Relaxed structures: P63/mmc Hf(10-10) on Fd-3m C(111)

4 cells of Hf(10-10) on 12 of C(111), with [0001] along [10-1]; the film is strained by +2.7% and +0.2% in the plane and −0.9% along its normal. The learned potential PET-MAD placed the film on the substrate, for up to three pairs of terminations. DFT then relaxed up to 6 Å on each side of the interface, with the rest of the substrate held and the rest of the film rigid, and the same atoms of each slab alone.

The interface (C168H12Hf40), relaxed in r2SCAN+rVV10:
220
Lattice="-5.0329 0 0 0 -13.0759 0 0 0 40.32" pbc="T T F"
H -3.773 -12.35 6.623
H -1.257 -12.35 6.623
H -5.031 -10.171 6.623
H -2.515 -10.171 6.623
H -3.773 -7.991 6.623
H -1.257 -7.991 6.623
H -5.031 -5.812 6.623
H -2.515 -5.812 6.623
H -3.773 -3.632 6.623
H -1.257 -3.632 6.623
H -5.031 -1.453 6.623
H -2.515 -1.453 6.623
C -3.774 -12.35 7.723
C -1.258 -12.35 7.723
C -2.516 -10.171 7.723
C 0 -10.171 7.723
C -3.774 -7.991 7.723
C -1.258 -7.991 7.723
C -2.516 -5.812 7.723
C 0 -5.812 7.723
C -3.774 -3.633 7.723
C -1.258 -3.633 7.723
C -2.516 -1.453 7.723
C 0 -1.453 7.723
C -5.032 -11.624 8.207
C -2.516 -11.624 8.207
C -3.774 -9.444 8.207
C -1.258 -9.444 8.207
C -5.032 -7.265 8.207
C -2.516 -7.265 8.207
C -3.774 -5.086 8.207
C -1.258 -5.086 8.207
C -5.032 -2.906 8.207
C -2.516 -2.906 8.207
C -3.774 -0.727 8.207
C -1.258 -0.727 8.207
C -2.516 -11.623 9.749
C 0 -11.623 9.749
C -3.775 -9.444 9.749
C -1.258 -9.444 9.749
C -2.516 -7.265 9.749
C 0 -7.265 9.749
C -3.775 -5.085 9.749
C -1.258 -5.085 9.749
C -2.516 -2.906 9.749
C 0 -2.906 9.749
C -3.775 -0.727 9.749
C -1.258 -0.727 9.749
C -3.774 -10.897 10.262
C -1.258 -10.897 10.262
C -2.516 -8.718 10.262
C 0 -8.718 10.262
C -3.774 -6.538 10.262
C -1.258 -6.538 10.262
C -2.516 -4.359 10.262
C 0 -4.359 10.262
C -3.774 -2.18 10.262
C -1.258 -2.18 10.262
C -2.516 0 10.262
C 0 0 10.262
C -3.775 -10.897 11.799
C -1.258 -10.897 11.799
C -2.517 -8.717 11.799
C 0 -8.717 11.799
C -3.775 -6.538 11.799
C -1.258 -6.538 11.799
C -2.517 -4.359 11.799
C 0 -4.359 11.799
C -3.775 -2.179 11.799
C -1.258 -2.179 11.799
C -2.517 0 11.799
C 0 0 11.799
C -3.775 -12.349 12.313
C -1.258 -12.349 12.313
C -2.517 -10.17 12.313
C 0 -10.17 12.313
C -3.775 -7.991 12.313
C -1.258 -7.991 12.313
C -2.517 -5.812 12.313
C 0 -5.812 12.313
C -3.775 -3.632 12.313
C -1.258 -3.632 12.313
C -2.517 -1.453 12.313
C 0 -1.453 12.313
C -3.775 -12.349 13.854
C -1.258 -12.349 13.854
C -2.517 -10.17 13.854
C 0 -10.17 13.854
C -3.775 -7.991 13.854
C -1.258 -7.991 13.854
C -2.517 -5.812 13.854
C 0 -5.812 13.854
C -3.775 -3.632 13.854
C -1.258 -3.632 13.854
C -2.517 -1.453 13.854
C 0 -1.453 13.854
C -2.517 -11.623 14.368
C 0 -11.623 14.368
C -3.775 -9.444 14.368
C -1.258 -9.444 14.368
C -2.517 -7.264 14.368
C 0 -7.264 14.368
C -3.775 -5.085 14.368
C -1.258 -5.085 14.368
C -2.517 -2.906 14.368
C 0 -2.906 14.368
C -3.775 -0.726 14.368
C -1.258 -0.726 14.368
C -2.517 -11.623 15.909
C 0 -11.623 15.909
C -3.775 -9.444 15.909
C -1.258 -9.444 15.909
C -2.517 -7.264 15.909
C 0 -7.264 15.909
C -3.775 -5.085 15.909
C -1.258 -5.085 15.909
C -2.517 -2.906 15.909
C 0 -2.906 15.909
C -3.775 -0.726 15.909
C -1.258 -0.726 15.909
C -3.775 -10.897 16.422
C -1.258 -10.897 16.422
C -2.517 -8.717 16.422
C 0 -8.717 16.422
C -3.775 -6.538 16.422
C -1.258 -6.538 16.422
C -2.517 -4.359 16.422
C 0 -4.359 16.422
C -3.775 -2.179 16.422
C -1.258 -2.179 16.422
C -2.517 0 16.422
C 0 0 16.422
C -2.518 -13.072 17.968
C -3.775 -10.898 17.968
C -1.258 -10.896 17.971
C -2.518 -8.718 17.973
C -0.003 -8.72 17.973
C -3.774 -6.539 17.969
C -1.256 -6.535 17.96
C -5.032 -4.357 17.969
C -2.517 -4.356 17.97
C -3.771 -2.182 17.956
C -1.257 -2.172 17.97
C -5.03 -0.001 17.973
C -3.775 -12.345 18.486
C -1.26 -12.347 18.473
C -5.026 -10.175 18.481
C -2.522 -10.174 18.477
C -3.78 -7.996 18.469
C -1.26 -7.978 18.465
C -5.031 -5.812 18.469
C -2.511 -5.812 18.469
C -3.777 -3.633 18.472
C -1.259 -3.622 18.471
C -5.018 -1.459 18.47
C -2.523 -1.45 18.463
C -1.252 -12.353 20.031
C -2.515 -10.169 20.044
C -1.263 -7.995 20.043
C -5.012 -5.805 20.031
C -2.532 -5.805 20.035
C -3.776 -3.643 20.029
C -1.26 -3.624 20.047
C -5.021 -1.452 20.041
C -2.519 -1.448 20.025
C -3.773 -12.341 20.071
C -5.03 -10.172 20.055
C -3.784 -8.002 20.058
C -1.255 -9.428 20.469
C -5.024 -7.26 20.538
C -2.551 -7.279 20.508
C -3.765 -5.085 20.536
C -1.246 -5.078 20.51
C -5.006 -2.904 20.538
C -2.563 -2.886 20.527
C -1.245 -0.752 20.456
C -2.504 -11.625 20.574
C -0.016 -11.628 20.573
C -3.767 -9.456 20.575
C -3.766 -0.704 20.552
Hf -1.389 -6.575 22.269
Hf -1.509 -13.07 22.446
Hf -1.367 -3.523 22.35
Hf -1.507 -10.067 22.508
Hf -3.917 -8.202 22.664
Hf -3.926 -1.844 22.666
Hf -4.045 -11.807 22.757
Hf -3.905 -5.002 22.881
Hf -1.335 -8.226 24.8
Hf -1.317 -1.801 24.822
Hf -1.312 -11.571 24.91
Hf -1.402 -5.062 24.945
Hf -3.876 -9.916 25.45
Hf -3.878 -6.686 25.598
Hf -3.864 -3.385 25.592
Hf -3.865 -0.159 25.559
Hf -1.356 -9.943 27.497
Hf -1.356 -6.675 27.497
Hf -1.356 -3.405 27.497
Hf -1.356 -0.137 27.497
Hf -3.873 -11.577 28.368
Hf -3.873 -8.309 28.368
Hf -3.873 -5.04 28.368
Hf -3.873 -1.771 28.368
Hf -1.361 -11.578 30.226
Hf -1.361 -8.309 30.226
Hf -1.361 -5.04 30.226
Hf -1.361 -1.771 30.226
Hf -3.876 -9.944 31.109
Hf -3.876 -6.675 31.109
Hf -3.876 -3.406 31.109
Hf -3.876 -0.137 31.109
Hf -1.356 -9.947 32.904
Hf -1.356 -6.678 32.904
Hf -1.356 -3.409 32.904
Hf -1.356 -0.14 32.904
Hf -3.873 -11.582 33.741
Hf -3.873 -8.313 33.741
Hf -3.873 -5.044 33.741
Hf -3.873 -1.775 33.741

The strained slab of P63/mmc Hf(10-10) alone (Hf40), relaxed in r2SCAN+rVV10:
40
Lattice="-5.0329 0 0 0 -13.0759 0 0 0 25.6" pbc="T T F"
Hf -1.444 -9.956 7.005
Hf -1.444 -6.68 7.004
Hf -1.444 -3.417 7.005
Hf -1.444 -0.142 7.005
Hf -3.96 -11.588 7.835
Hf -3.96 -8.318 7.837
Hf -3.961 -5.05 7.834
Hf -3.96 -1.779 7.836
Hf -1.444 -11.588 9.637
Hf -1.443 -8.319 9.636
Hf -1.444 -5.05 9.637
Hf -1.443 -1.78 9.636
Hf -3.96 -9.953 10.498
Hf -3.96 -6.684 10.498
Hf -3.96 -3.415 10.498
Hf -3.96 -0.146 10.499
Hf -1.443 -9.953 12.366
Hf -1.443 -6.684 12.366
Hf -1.443 -3.415 12.366
Hf -1.443 -0.146 12.366
Hf -3.96 -11.587 13.237
Hf -3.96 -8.318 13.237
Hf -3.96 -5.049 13.237
Hf -3.96 -1.78 13.237
Hf -1.448 -11.587 15.095
Hf -1.448 -8.318 15.095
Hf -1.448 -5.049 15.095
Hf -1.448 -1.78 15.095
Hf -3.962 -9.954 15.978
Hf -3.962 -6.685 15.978
Hf -3.962 -3.416 15.978
Hf -3.962 -0.147 15.978
Hf -1.443 -9.956 17.773
Hf -1.443 -6.687 17.773
Hf -1.443 -3.418 17.773
Hf -1.443 -0.149 17.773
Hf -3.96 -11.592 18.61
Hf -3.96 -8.323 18.61
Hf -3.96 -5.054 18.61
Hf -3.96 -1.785 18.61
